Relaxed point defects in In3AlAs4 (P-43m)

Each is one defect in a periodic cell, named by the atoms that it adds and removes. Nearby atoms may have rearranged, and its site needn't be the most stable one. Unless it was free, the lattice is the bulk crystal's, which may come from another functional.

One In vacancy (Al8As32In23, net moment 0.7 μB), relaxed in r2SCAN+rVV10:
63
Lattice="11.9433 0 0 0 11.9433 0 0 0 11.9433" pbc="T T T"
Al 5.954 5.924 0.017
In 8.977 8.92 0.002
In 8.992 2.944 0.058
Al 0.062 5.882 0.062
In 2.881 2.551 0.403
As 7.363 1.425 1.424
As 4.504 4.466 1.407
As 1.434 7.403 1.441
As 7.385 7.384 1.435
As 10.533 10.522 1.415
As 4.522 10.551 1.407
As 10.562 4.471 1.602
In 2.88 0.402 2.55
In 8.992 0.059 2.943
As 0.108 2.949 2.949
In 5.975 3.017 3.017
In 2.986 5.929 2.956
In 8.947 6.01 3.048
In 0.043 9.009 2.994
In 5.948 8.99 2.981
As 1.515 10.721 4.34
As 4.503 1.406 4.465
As 10.562 1.603 4.47
As 1.319 4.495 4.495
As 4.507 7.404 4.534
As 7.432 10.555 4.515
As 7.381 4.584 4.583
As 10.535 7.456 4.553
Al 5.954 0.016 5.923
Al 0.063 0.062 5.881
In 2.986 2.957 5.928
In 2.952 9.049 5.88
In 8.947 3.048 6.009
Al 5.934 6.001 6.001
Al 11.904 5.985 5.985
In 8.953 8.995 5.978
As 10.568 10.558 7.34
As 1.434 1.442 7.402
As 7.385 1.435 7.383
As 4.507 4.534 7.404
As 1.476 7.368 7.368
As 7.413 7.406 7.405
As 4.551 10.514 7.365
As 10.535 4.553 7.455
In 8.977 0.002 8.919
In 0.003 8.915 8.914
In 5.957 8.947 8.947
In 3.011 11.942 8.94
In 0.043 2.995 9.008
In 5.948 2.982 8.989
In 2.952 5.88 9.049
In 8.953 5.979 8.995
As 10.533 1.416 10.52
As 4.551 7.366 10.514
As 1.453 10.471 10.469
As 7.449 10.48 10.479
As 4.522 1.408 10.55
As 7.432 4.516 10.554
As 10.568 7.341 10.558
As 1.515 4.34 10.721
In 3.01 8.941 11.941
Al 0.011 11.876 11.874
Al 5.992 11.893 11.892

One interstitial H atom (Al6As24HIn18, charge +1), loosely relaxed in r2SCAN+rVV10:
49
Lattice="-5.9717 -5.9717 5.9717 -5.9717 5.9717 5.9717 -5.9717 0 -11.9433" pbc="T T T"
As -7.495 1.318 -7.314
In -8.958 -2.983 -5.959
Al -5.979 -0.072 -5.922
In -8.998 2.98 -5.935
As -10.487 -4.603 -4.554
As -7.392 -1.495 -4.5
As -10.536 1.395 -4.529
As -4.545 1.395 -4.542
H -12.575 -2.227 -4.109
In -8.952 -0.037 -3.009
In -2.994 -0.043 -2.99
In -5.988 2.927 -2.988
In -11.954 2.955 -2.97
In -14.969 -0.002 -2.91
In -11.667 -3.351 -2.618
As -4.549 -1.452 -1.422
As -10.49 -1.424 -1.384
As -13.382 1.409 -1.405
As -7.425 1.392 -1.431
As -10.528 4.515 -1.426
In -8.927 -3.013 0.046
Al -11.971 -0.021 0.033
Al -5.985 -0.028 -0.005
In -8.969 2.955 -0.007
As -13.371 -1.48 1.433
As -7.384 -1.453 1.45
As -10.517 1.401 1.428
As -4.56 1.403 1.43
As -7.418 4.524 1.408
In -3.009 -0.058 2.946
In -5.989 2.987 2.948
In -5.97 -3.03 2.981
In -14.9 -0.066 2.999
In -8.969 -0.035 2.971
In -11.927 2.931 3.017
As -7.403 -4.581 4.531
As -4.552 -1.462 4.534
As -10.558 -1.445 4.504
As -7.427 1.447 4.488
As -13.384 1.402 4.552
As -4.576 4.505 4.557
In -9.044 -3.063 5.876
Al -5.951 0.063 5.869
Al -11.957 -0.027 5.971
In -8.972 2.959 5.968
Al -6.009 5.933 5.985
As -7.58 -1.284 7.182
As -10.509 1.388 7.401
As -7.408 4.492 7.405

One interstitial H atom (Al6As24HIn18, charge -1), loosely relaxed in r2SCAN+rVV10:
49
Lattice="-5.9717 -5.9717 5.9717 -5.9717 5.9717 5.9717 -5.9717 0 -11.9433" pbc="T T T"
As -7.425 -1.456 -10.383
In -8.942 0.048 -8.902
As -10.48 -1.4 -7.365
As -7.349 1.462 -7.377
Al -11.936 0.014 -5.959
Al -5.96 0.005 -5.951
In -9.02 -3.039 -5.894
In -8.895 2.99 -5.926
As -10.655 -4.681 -4.673
As -13.337 -1.402 -4.502
As -7.412 -1.435 -4.539
As -4.518 1.407 -4.506
As -10.5 1.451 -4.519
In -11.862 -3.03 -3.035
In -5.958 -2.96 -2.976
In -8.935 0.014 -2.969
In -14.884 0.052 -2.98
In -2.895 0.006 -2.904
In -11.903 2.997 -2.916
As -16.354 -1.447 -1.443
As -10.502 -1.43 -1.432
As -4.536 -1.411 -1.413
As -13.355 1.459 -1.382
As -7.383 1.463 -1.423
As -10.468 4.578 -1.404
In -8.965 -2.99 0.019
Al -11.931 -0.002 0.009
Al -5.96 0.022 -0.003
In -8.933 3.01 0.024
As -7.398 -1.399 1.417
As -10.494 1.441 1.441
As -4.53 1.433 1.442
As -7.368 4.56 1.435
As -13.346 -1.4 1.476
In -14.977 0.079 2.933
In -11.899 -2.971 2.994
In -5.923 -2.908 2.967
In -8.926 0.024 3.007
In -5.931 3.031 3.023
As -7.412 -4.368 4.525
As -13.384 1.454 4.527
As -10.505 -1.387 4.56
As -7.377 1.453 4.561
H -7.333 4.676 4.62
Al -6.356 5.611 5.594
In -8.969 -2.92 6.027
Al -11.956 0.026 5.97
In -8.926 3.026 5.999
As -10.513 1.44 7.405

One interstitial H atom (Al12As48HIn36, atomic moments summing to 0.5 μB), relaxed in r2SCAN+rVV10:
97
Lattice="5.9717 11.9433 5.9717 5.9717 5.9717 -11.9433 -5.9717 11.9433 -5.9717" pbc="T T T"
In 0.014 14.905 -14.895
As 1.44 16.489 -13.367
In 2.964 8.985 -11.924
Al 0.006 11.934 -11.935
In -2.977 14.93 -11.944
In 2.996 14.93 -11.937
Al 0.003 17.907 -11.938
In 2.987 20.899 -11.949
As 4.545 10.524 -10.507
As 1.429 13.376 -10.517
As -1.43 16.489 -10.508
As 4.545 16.492 -10.507
As 1.425 19.348 -10.519
As 4.536 22.463 -10.517
In 5.979 8.934 -8.977
In 0.003 8.958 -8.952
In -2.956 11.957 -8.966
In 2.991 11.955 -8.951
In 0.008 14.935 -8.952
In 5.982 14.935 -8.951
In 2.988 17.926 -8.956
In 0.003 20.902 -8.953
In 5.964 20.901 -8.963
In 2.982 23.894 -8.962
In 2.979 5.986 -8.929
As 4.554 7.406 -7.386
As 1.437 10.517 -7.403
As 7.404 10.507 -7.42
As -1.412 13.378 -7.393
As 4.555 13.376 -7.395
As 1.438 16.493 -7.401
As 7.41 16.499 -7.396
As 4.549 19.346 -7.394
As 1.434 22.464 -7.403
As 7.395 22.468 -7.414
As 4.545 25.299 -7.384
H 10.719 16.963 -7.154
Al 0.01 5.964 -5.968
In -2.951 8.937 -5.963
In 2.993 8.962 -5.967
Al 0.006 11.935 -5.97
Al 5.974 11.927 -5.98
In -3.003 14.905 -5.967
In 2.991 14.929 -5.971
In 8.969 14.938 -5.962
Al -0.007 17.899 -5.969
Al 5.971 17.911 -5.968
In 2.981 20.894 -5.971
As -4.596 13.329 -4.599
As 7.391 13.367 -4.558
As 1.416 19.339 -4.553
As 1.429 7.405 -4.546
As -1.422 10.516 -4.534
As 4.543 10.52 -4.535
As 1.426 13.375 -4.549
As -1.447 16.479 -4.541
As 4.541 16.49 -4.539
As 10.504 16.467 -4.477
As 7.4 19.343 -4.541
As 4.547 22.452 -4.547
In 0.023 3.015 -3.011
In -2.979 5.98 -2.982
In 2.994 5.984 -2.981
In 0.01 8.96 -2.977
In -3.008 11.952 -3.011
In 2.989 11.954 -2.984
In -0.003 14.929 -2.987
In 5.973 14.923 -2.991
In -2.977 17.929 -2.978
In 2.982 17.922 -2.991
In 0.013 20.911 -2.975
As 1.439 4.552 -1.429
As -1.419 7.402 -1.422
As 4.551 7.405 -1.419
As 1.439 10.521 -1.427
As -1.44 13.368 -1.442
As 4.552 13.373 -1.424
As 1.429 16.493 -1.436
As 7.398 16.481 -1.427
As 4.561 19.328 -1.43
As -1.415 19.353 -1.417
As 1.493 22.441 -1.441
Al 0.005 5.969 0.003
In 2.994 8.964 0.008
Al -0.01 11.938 -0.011
Al 5.977 11.94 0.001
In 2.983 14.929 -0.009
Al 0.004 17.911 0.003
As 1.429 7.406 1.426
As 4.548 10.527 1.437
As 1.41 13.38 1.407
As 7.407 13.371 1.425
As 4.532 16.496 1.42
As 1.431 19.348 1.426
In 2.978 11.963 2.978
As 4.532 13.437 4.527
Al 5.902 11.85 5.901

One interstitial Li atom (Al12As48In36Li, charge +1), relaxed in r2SCAN+rVV10:
97
Lattice="5.9717 11.9433 5.9717 5.9717 5.9717 -11.9433 -5.9717 11.9433 -5.9717" pbc="T T T"
As 1.417 19.354 -16.482
In 2.99 17.922 -14.851
As 4.531 13.368 -13.363
As 1.417 16.473 -13.362
As 4.551 25.319 -13.353
In 2.988 14.928 -11.927
Al 0.003 17.908 -11.931
Al 5.977 17.907 -11.93
In 2.987 20.902 -11.929
Al 5.971 23.871 -11.941
As 4.539 10.514 -10.528
As 1.426 13.358 -10.514
As -1.452 16.492 -10.518
As 4.54 16.489 -10.508
As 1.425 19.346 -10.515
As 4.54 22.462 -10.507
As 7.383 25.304 -10.506
In 3.001 11.947 -8.952
In 5.973 14.93 -8.954
In 0.028 14.96 -8.984
In 2.986 17.92 -8.958
In 8.947 17.92 -8.958
In 5.969 20.896 -8.958
In 2.982 23.891 -8.959
In 5.962 26.867 -8.954
In 5.949 8.987 -8.927
As 4.551 7.383 -7.399
As 1.44 10.508 -7.413
As 7.419 10.523 -7.399
As -1.415 13.38 -7.409
As 4.554 13.371 -7.396
As 1.434 16.49 -7.391
As 7.401 16.49 -7.405
As 4.55 19.337 -7.399
As 1.431 22.461 -7.408
As 7.4 22.457 -7.407
As 4.545 25.309 -7.398
In 3.003 8.959 -5.977
Li -2.981 11.936 -5.974
Al 0.052 11.938 -5.97
Al 5.972 11.935 -5.97
In 2.999 14.928 -5.973
In 8.945 14.925 -5.973
In -2.984 15.005 -5.973
Al 0.003 17.919 -5.971
Al 5.973 17.907 -5.973
Al 11.895 17.907 -5.971
In 2.988 20.896 -5.992
In 8.95 20.897 -5.977
Al 5.975 23.879 -5.98
As 1.427 7.408 -4.565
As 1.441 19.344 -4.553
As 7.397 19.343 -4.553
As 4.553 22.444 -4.559
As -1.421 10.504 -4.53
As 4.543 10.517 -4.541
As 1.435 13.383 -4.54
As 7.394 13.369 -4.549
As -1.416 16.503 -4.525
As 4.545 16.487 -4.543
As 10.5 16.478 -4.536
In 2.986 23.891 -3.066
In 2.986 5.993 -2.985
In 0.03 8.928 -2.953
In 5.973 8.958 -2.985
In 2.998 11.951 -2.985
In 0.01 14.932 -2.979
In 5.971 14.924 -2.99
In 2.988 17.907 -2.992
In 8.949 17.919 -2.989
In -0.028 20.87 -3.018
In 5.979 20.895 -2.991
As 1.414 4.558 -1.45
As 4.55 7.404 -1.424
As 1.437 10.53 -1.431
As -1.407 13.386 -1.407
As 4.551 13.374 -1.424
As 1.436 16.49 -1.429
As 7.4 16.487 -1.439
As 4.563 19.327 -1.441
As 1.421 22.449 -1.445
Al 0.002 5.975 0.002
In 2.987 8.953 -0.001
Al 5.971 11.934 -0.009
In 2.987 14.924 -0.004
In 8.957 14.928 -0.018
Al 5.976 17.899 0
In 2.987 20.823 -0.004
As 1.424 7.407 1.424
As 4.535 10.528 1.429
As 1.426 13.378 1.424
As 7.381 13.388 1.407
As 4.536 16.488 1.424
In 2.987 5.994 2.989
In 5.961 14.93 2.979
In 2.986 17.907 2.987
As 4.54 13.376 4.536

One interstitial Na atom (Al6As24In18Na, charge -1), relaxed in r2SCAN+rVV10:
49
Lattice="-5.9717 -5.9717 5.9717 -5.9717 5.9717 5.9717 -5.9717 0 -11.9433" pbc="T T T"
As -7.39 1.422 -7.406
As -10.528 4.535 -7.351
In -9.084 -2.771 -6.246
In -8.932 2.983 -5.964
Al -6.037 -0.04 -5.929
Al -11.927 5.968 -5.941
As -10.421 -4.557 -4.616
As -10.488 1.4 -4.552
As -4.564 1.426 -4.566
As -7.376 -1.536 -4.523
As -13.319 4.534 -4.473
In -11.923 -3.083 -3.09
In -14.941 -0.053 -2.97
In -8.926 -0.062 -3.013
In -2.957 0.078 -2.994
In -11.952 2.876 -2.967
In -5.613 -2.791 -2.789
As -10.455 -1.604 -1.542
As -7.41 1.433 -1.457
As -13.378 1.352 -1.406
As -10.628 4.39 -1.301
As -4.363 -1.139 -1.154
Al -11.798 -0.135 -0.153
In -8.906 -3.104 -0.081
In -8.955 2.899 0.048
Al -6.014 0.095 0.085
As -7.441 -1.464 1.37
As -13.38 -1.384 1.417
As -10.539 1.34 1.403
As -7.437 4.551 1.435
As -4.569 1.527 1.46
Na -13.436 1.59 1.538
In -11.964 -2.972 2.949
In -6.005 -2.982 2.943
In -2.98 0.064 2.924
In -8.967 -0.049 2.963
In -5.992 3.042 3.028
In -15.096 -0.146 3.144
As -4.739 -1.217 4.375
As -13.297 1.389 4.443
As -10.534 -1.443 4.529
As -7.48 1.468 4.532
As -7.359 -4.524 4.559
In -8.971 -2.978 5.936
Al -11.961 -0.012 5.963
Al -6.06 0.068 5.974
In -8.939 3.024 6.044
As -7.413 -1.448 7.392
As -10.512 1.41 7.41

One interstitial Na atom (Al12As48In36Na, charge +1), relaxed in r2SCAN+rVV10:
97
Lattice="5.9717 11.9433 5.9717 5.9717 5.9717 -11.9433 -5.9717 11.9433 -5.9717" pbc="T T T"
As 1.413 16.463 -13.359
In 2.992 14.915 -11.938
Al 0 17.909 -11.94
In 2.988 20.902 -11.833
As 4.511 10.532 -10.532
As 1.421 13.373 -10.524
As -1.434 16.49 -10.52
As 4.529 16.491 -10.514
As 1.409 19.331 -10.492
As 4.556 22.478 -10.484
In 0.002 8.958 -8.962
In 5.86 8.959 -8.958
In 2.972 11.957 -8.956
In 0.005 14.934 -8.972
In 5.967 14.942 -8.953
In 5.96 26.858 -8.959
In 2.992 17.915 -8.941
In 5.98 20.894 -8.943
In 2.98 23.902 -8.94
As 4.522 7.383 -7.382
As 1.426 10.52 -7.406
As 7.383 10.537 -7.386
As -1.407 13.354 -7.425
As 4.551 13.369 -7.409
As 1.433 16.476 -7.403
As 7.404 16.492 -7.406
As 4.55 19.341 -7.392
As 1.431 22.46 -7.399
As 7.403 22.467 -7.406
As 4.546 25.315 -7.387
In -2.986 14.927 -6.085
In 2.973 8.961 -5.969
Al 0.003 11.937 -5.972
In 3.006 14.932 -5.979
In 8.953 14.941 -5.965
Al 0.026 17.93 -5.991
Al 5.974 17.908 -5.971
In 2.99 20.899 -5.976
In 8.943 20.892 -5.984
Al 5.971 23.878 -5.971
Al 5.954 11.958 -5.948
As 1.422 7.401 -4.552
As -1.416 10.491 -4.56
As -4.565 13.356 -4.567
As 1.453 13.359 -4.564
As -1.412 16.507 -4.562
As 7.392 19.346 -4.55
As 4.542 10.504 -4.542
As 7.403 13.377 -4.545
As 4.545 16.488 -4.541
As 10.509 16.492 -4.53
As 1.429 19.349 -4.543
As 4.542 22.454 -4.548
In -2.986 5.978 -2.986
In 2.989 5.984 -3
In 0.008 8.944 -2.981
In 5.966 8.961 -2.967
In -2.985 11.837 -2.986
In 3.004 11.944 -2.982
Na -2.982 14.926 -2.985
In 0.114 14.932 -2.983
In 5.97 14.928 -2.983
In 3.004 17.931 -2.992
In 8.938 17.914 -2.988
In 0.01 20.914 -2.991
In 2.985 23.885 -3.006
As 1.413 4.56 -1.461
As -1.422 7.397 -1.425
As 4.537 7.397 -1.422
As 1.432 10.521 -1.444
As -1.404 13.352 -1.406
As 4.554 13.37 -1.424
As 1.462 16.508 -1.415
As 7.398 16.484 -1.43
As 4.559 19.344 -1.428
As -1.406 19.369 -1.408
As 1.443 22.465 -1.434
Al -0.002 5.966 -0.002
In 2.991 8.97 -0.008
Al 0.024 11.918 0.023
Al 5.973 11.936 0.002
In 3.003 14.922 0.008
In 8.954 14.928 -0.002
Al 0.005 17.911 0.004
Al 5.973 17.906 -0.001
In 2.985 20.885 -0.014
As 1.408 7.427 1.406
As 4.539 10.52 1.431
As 1.429 13.38 1.427
As 7.395 13.374 1.419
As 4.539 16.495 1.432
As 1.425 19.346 1.423
In 2.988 6.087 2.985
In 2.987 11.947 2.986
In 5.962 14.921 2.971
As 4.546 13.375 4.545
Al 5.952 11.916 5.952

One interstitial Zn atom (Al12As48In36Zn, charge +2), relaxed in r2SCAN+rVV10:
97
Lattice="5.9717 11.9433 5.9717 5.9717 5.9717 -11.9433 -5.9717 11.9433 -5.9717" pbc="T T T"
In 2.981 17.921 -14.792
As 4.524 13.357 -13.35
As 1.401 16.456 -13.346
As 4.57 19.364 -13.337
As 4.553 25.322 -13.346
Al 5.976 11.946 -11.929
In 2.983 14.921 -11.915
Al 0.001 17.913 -11.927
Al 5.97 17.898 -11.92
In 2.982 20.899 -11.917
Al 5.969 23.859 -11.943
As 4.536 10.511 -10.527
As 1.414 13.355 -10.506
As 7.395 13.383 -10.518
As -1.463 16.501 -10.522
As 4.531 16.483 -10.504
As 1.42 19.341 -10.511
As 7.391 19.346 -10.521
As 4.538 22.46 -10.505
As 7.368 25.291 -10.493
In 0.016 8.951 -8.961
In 8.955 11.977 -8.951
In 5.967 14.928 -8.952
In 0.04 14.992 -9.01
In 2.98 17.917 -8.954
In 8.934 17.921 -8.954
In 5.964 20.891 -8.957
In 2.981 23.892 -8.959
In 5.951 26.864 -8.952
In 5.926 9.022 -8.891
In 3.002 11.951 -8.95
In 8.955 23.872 -8.95
As 4.551 7.383 -7.402
As 1.451 10.503 -7.415
As 7.428 10.53 -7.39
As -1.426 13.366 -7.387
As 4.557 13.363 -7.395
As 1.429 16.482 -7.385
As 7.393 16.488 -7.404
As 4.546 19.332 -7.4
As 10.503 19.35 -7.408
As 1.429 22.458 -7.409
As 7.396 22.453 -7.405
As 4.542 25.308 -7.393
In 3.007 8.958 -5.972
Zn -2.998 11.946 -5.967
Al 0.087 11.932 -5.964
Al 5.975 11.938 -5.963
In 3.005 14.92 -5.976
In 8.936 14.929 -5.973
In -2.988 15.065 -5.973
Al -0.003 17.916 -5.976
Al 5.966 17.903 -5.971
Al 11.859 17.903 -5.971
In 2.984 20.893 -6
In 8.943 20.894 -5.974
Al 5.975 23.878 -5.982
As 1.42 7.41 -4.566
As 1.442 19.337 -4.56
As 7.391 19.341 -4.555
As 4.562 22.431 -4.566
As -1.433 10.516 -4.537
As 4.547 10.513 -4.544
As -4.55 13.375 -4.55
As 1.442 13.384 -4.535
As 7.395 13.372 -4.545
As -1.41 16.515 -4.508
As 4.542 16.482 -4.543
As 10.491 16.476 -4.53
In -0.056 20.841 -3.051
In 2.987 23.896 -3.119
In 2.985 6.007 -2.985
In 5.97 8.955 -2.984
In 3.004 11.946 -2.99
In 0.012 14.926 -2.978
In 5.969 14.922 -2.988
In 2.985 17.9 -2.994
In 8.942 17.925 -2.989
In 0.047 8.895 -2.916
As 1.401 4.575 -1.463
As 4.576 19.314 -1.451
As 4.546 7.406 -1.421
As 1.431 10.536 -1.433
As 4.548 13.37 -1.426
As 1.435 16.486 -1.43
As 7.399 16.489 -1.44
As 1.432 22.458 -1.434
In 2.984 8.956 -0.001
Al 5.968 11.929 -0.017
In 2.986 14.918 -0.002
In 8.956 14.931 -0.023
Al 5.977 17.888 0.006
In 2.988 20.764 -0.001
As 4.531 10.536 1.431
As 7.366 13.398 1.396
As 4.532 16.487 1.428
In 5.953 14.929 2.982

One interstitial Zn atom (Al12As48In36Zn), loosely relaxed in r2SCAN+rVV10:
97
Lattice="5.9717 11.9433 5.9717 5.9717 5.9717 -11.9433 -5.9717 11.9433 -5.9717" pbc="T T T"
Zn 2.983 20.898 -14.926
As 1.424 16.492 -13.374
In 2.991 8.953 -11.943
Al 0.014 11.941 -11.941
In -2.981 14.926 -11.947
In 2.99 14.932 -11.946
Al -0.001 17.91 -11.94
In 2.99 20.903 -11.949
As 4.542 10.521 -10.511
As 1.43 13.379 -10.523
As -1.434 16.489 -10.515
As 4.549 16.458 -10.491
As 1.427 19.351 -10.53
As 4.541 22.464 -10.514
In 2.989 5.986 -8.961
In 5.979 8.961 -8.956
In -2.989 11.959 -8.955
In 2.984 11.953 -8.953
In -0.003 14.928 -8.961
In 3.012 17.933 -8.978
In 5.975 20.899 -8.955
In 2.985 23.9 -8.955
In 5.971 26.87 -8.959
In 5.968 14.901 -8.934
As 4.554 7.404 -7.396
As 1.427 10.516 -7.407
As -1.423 13.375 -7.39
As 4.503 13.397 -7.375
As 1.456 16.499 -7.45
As 7.401 16.482 -7.405
As 4.557 19.347 -7.395
As 1.438 22.466 -7.403
As 7.408 22.461 -7.404
As 4.555 25.312 -7.394
As 7.314 10.603 -7.313
Al 0.086 17.984 -6.065
Al 0.002 5.97 -5.959
In 2.982 8.957 -5.975
Al 0.003 11.938 -5.972
In -2.985 14.933 -5.967
In 8.931 14.897 -5.973
In 2.962 14.962 -5.963
Al 5.976 17.904 -5.971
In 3.021 20.93 -5.973
Al 5.879 12.014 -5.886
As -4.624 13.287 -4.626
As -1.342 16.573 -4.631
As 7.396 19.347 -4.551
As 1.466 19.365 -4.576
As 1.421 7.407 -4.543
As -1.43 10.519 -4.547
As 4.496 10.525 -4.517
As 1.415 13.38 -4.547
As 7.372 13.394 -4.507
As 4.542 16.494 -4.535
As 10.476 16.453 -4.544
As 4.558 22.483 -4.531
In -2.984 5.979 -2.984
In 2.989 5.981 -2.988
In -0.002 8.958 -2.981
In 5.983 8.989 -3.01
In -2.986 11.938 -2.986
In 2.964 11.959 -2.961
In -0.006 14.931 -2.984
In 5.971 14.958 -2.952
In -2.985 17.905 -2.985
In 2.987 17.928 -2.988
In 0 20.868 -3.014
In 5.97 20.896 -2.984
As 4.57 7.424 -1.471
As 1.428 22.425 -1.47
As 1.431 4.549 -1.431
As -1.423 7.4 -1.424
As 1.454 10.483 -1.423
As -1.348 13.283 -1.35
As 4.548 13.375 -1.418
As 1.429 16.492 -1.434
As 7.412 16.511 -1.415
As -1.425 19.33 -1.427
As 4.55 19.34 -1.42
Al 0 5.966 0.001
In 3.012 8.929 -0.004
Al 5.973 11.933 0.002
In 2.988 14.927 0
Al 0.005 17.908 0.003
In 2.986 20.899 -0.004
Al 0.069 11.854 0.067
As 1.429 7.391 1.426
As 4.541 10.511 1.428
As 1.438 13.377 1.436
As 7.395 13.376 1.42
As 4.54 16.489 1.434
As 1.426 19.346 1.423
In 2.984 11.943 2.983
In 5.972 14.923 2.988
As 4.536 13.365 4.534
Al 5.906 11.843 5.906

One interstitial Zn atom (Al12As48In36Zn, charge +1, atomic moments summing to 0.6 μB), relaxed in r2SCAN+rVV10:
97
Lattice="5.9717 11.9433 5.9717 5.9717 5.9717 -11.9433 -5.9717 11.9433 -5.9717" pbc="T T T"
As 1.417 19.371 -16.467
In 2.987 11.934 -14.922
In 2.987 17.922 -14.814
As 4.521 13.363 -13.348
As 1.404 16.469 -13.348
As 4.568 19.371 -13.339
As 4.542 25.314 -13.347
Al 5.964 11.948 -11.93
In 2.988 14.93 -11.92
Al -0.003 17.921 -11.928
Al 5.977 17.91 -11.924
In 2.979 20.911 -11.923
Al 5.965 23.868 -11.938
As 4.524 10.524 -10.52
As 1.431 13.358 -10.521
As 7.393 13.382 -10.517
As -1.456 16.507 -10.529
As 4.54 16.493 -10.504
As 1.423 19.35 -10.512
As 4.537 22.463 -10.502
As 7.372 25.296 -10.494
In 2.978 5.981 -8.959
In 0.011 8.955 -8.963
In 5.97 14.933 -8.95
In 0.041 14.981 -9.009
In 2.989 17.928 -8.958
In 8.947 17.923 -8.957
In 5.968 20.898 -8.956
In 2.98 23.896 -8.958
In 5.956 26.871 -8.951
In 5.926 9.011 -8.899
In 2.994 11.955 -8.947
In 8.949 11.969 -8.945
As 4.538 7.387 -7.388
As 1.434 10.513 -7.41
As 7.412 10.539 -7.382
As -1.421 13.394 -7.416
As 4.551 13.375 -7.393
As 1.44 16.498 -7.397
As 7.401 16.493 -7.402
As 4.552 19.34 -7.398
As 1.429 22.465 -7.408
As 7.401 22.454 -7.408
As 4.543 25.311 -7.396
In 2.997 8.964 -5.973
Zn -2.995 11.947 -5.969
Al 0.043 11.941 -5.967
Al 5.968 11.948 -5.96
In 2.994 14.932 -5.975
In 8.945 14.93 -5.97
In -2.985 15.045 -5.971
Al 0.005 17.919 -5.98
Al 5.972 17.91 -5.971
Al 11.902 17.911 -5.97
In 2.987 20.896 -5.997
In 8.952 20.901 -5.974
Al 5.981 23.882 -5.985
As 1.429 7.407 -4.569
As 1.447 19.334 -4.567
As 7.398 19.346 -4.553
As 4.562 22.44 -4.569
As -1.422 10.492 -4.517
As 4.539 10.522 -4.539
As 1.428 13.387 -4.54
As 7.395 13.378 -4.544
As -1.41 16.519 -4.514
As 4.545 16.486 -4.546
As 10.503 16.484 -4.535
In 2.985 23.894 -3.099
In 2.986 5.998 -2.991
In 5.97 8.963 -2.985
In 2.993 11.954 -2.985
In 0.012 14.937 -2.976
In 5.97 14.929 -2.988
In 2.987 17.903 -2.997
In -0.042 20.845 -3.038
In 0.039 8.905 -2.93
As 1.403 4.573 -1.454
As 4.572 19.317 -1.451
As 1.42 22.438 -1.455
As 4.547 7.407 -1.425
As 1.436 10.538 -1.425
As 4.547 13.378 -1.427
As 1.437 16.495 -1.425
As 7.4 16.49 -1.442
In 2.984 8.954 -0.001
Al 5.966 11.938 -0.013
In 2.986 14.925 -0.002
In 8.959 14.937 -0.021
Al 5.98 17.897 0
In 2.987 20.784 -0.003
As 4.531 10.534 1.425
As 1.426 13.381 1.426
As 7.372 13.401 1.399
As 4.533 16.493 1.422
In 5.956 14.937 2.98
As 4.544 13.379 4.539

One interstitial S atom (Al6As24In18S, charge -2), loosely relaxed in r2SCAN+rVV10:
49
Lattice="-5.9717 -5.9717 5.9717 -5.9717 5.9717 5.9717 -5.9717 0 -11.9433" pbc="T T T"
In -8.93 -0.031 -8.908
As -7.36 1.587 -7.56
As -10.502 -1.431 -7.318
Al -5.831 0.265 -6.176
In -8.929 2.991 -5.968
Al -11.953 0.032 -5.949
In -8.921 -2.984 -5.813
As -10.738 -4.8 -4.833
As -7.146 -1.152 -4.828
As -13.33 -1.415 -4.521
As -10.483 1.429 -4.528
S -8.738 -3.192 -3.233
In -11.722 -3.006 -3.153
In -8.839 -0.106 -3.097
In -3.128 -0.032 -3.071
In -6.17 -2.985 -3.028
In -11.915 3.013 -2.985
In -14.849 -0.025 -2.868
As -4.658 -1.454 -1.456
As -10.435 4.646 -1.536
As -10.486 -1.365 -1.41
As -7.419 1.427 -1.443
As -13.33 1.478 -1.363
In -8.781 -2.993 -0.126
Al -11.901 0.022 0.016
Al -5.978 0.03 0.012
In -9.005 3.006 -0.045
As -10.443 -4.386 1.356
As -13.353 -1.387 1.427
As -4.5 1.39 1.442
As -7.371 -1.405 1.46
As -10.543 1.475 1.465
As -7.443 4.413 1.532
In -14.866 0.188 2.909
In -11.945 -2.968 2.996
In -9.009 -0.02 2.993
In -5.981 2.855 3.014
In -5.974 -2.986 3.052
As -7.515 -4.611 4.447
As -4.576 4.459 4.509
As -10.482 -1.488 4.615
As -7.465 1.395 4.577
As -13.131 1.191 4.783
Al -6.203 5.784 5.825
In -8.891 -3.023 6.006
In -9.116 2.912 5.959
Al -11.852 -0.176 6.222
As -7.528 4.417 7.383
As -10.484 1.361 7.555

One interstitial S atom (Al6As24In18S), loosely relaxed in r2SCAN+rVV10:
49
Lattice="-5.9717 -5.9717 5.9717 -5.9717 5.9717 5.9717 -5.9717 0 -11.9433" pbc="T T T"
As -7.423 1.426 -7.496
Al -5.944 0.097 -6.052
In -8.759 -2.789 -5.981
In -8.965 2.94 -6.006
S -11.592 -4.264 -5.528
As -10.524 1.414 -4.563
As -13.374 -1.425 -4.531
As -7.257 -1.27 -4.518
As -9.977 -3.994 -3.987
In -3.196 -0.088 -3.197
In -8.958 0.023 -3.006
In -11.987 2.919 -3.004
In -6.016 -2.975 -2.947
In -11.951 -2.761 -2.766
As -7.398 1.434 -1.452
As -4.569 -1.445 -1.429
As -13.426 1.41 -1.408
As -10.573 4.497 -1.445
As -10.465 -1.25 -1.277
In -8.889 -2.928 -0.004
Al -5.977 0.006 -0.022
In -8.979 2.954 -0.03
Al -11.965 0.095 0.092
As -10.55 -4.436 1.317
As -13.382 -1.457 1.399
As -4.543 1.433 1.37
As -7.431 4.503 1.387
As -7.35 -1.414 1.453
As -10.527 1.486 1.492
In -3.03 -0.021 2.909
In -6.003 2.925 2.931
In -11.936 -2.97 2.995
In -6.006 -3.047 3.035
In -8.978 -0.025 2.966
In -14.886 -0.134 3.051
As -7.638 -4.664 4.294
As -4.535 -1.444 4.534
As -7.417 1.394 4.519
As -4.559 4.455 4.476
As -10.496 -1.441 4.558
As -13.376 1.394 4.569
Al -6.262 5.725 5.686
In -8.891 -3.041 5.934
In -9.009 2.909 5.941
Al -11.944 -0.026 5.98
Al -5.978 -0.017 5.957
As -10.559 1.414 7.409
As -7.473 4.436 7.383
In -9.006 -0.008 8.938
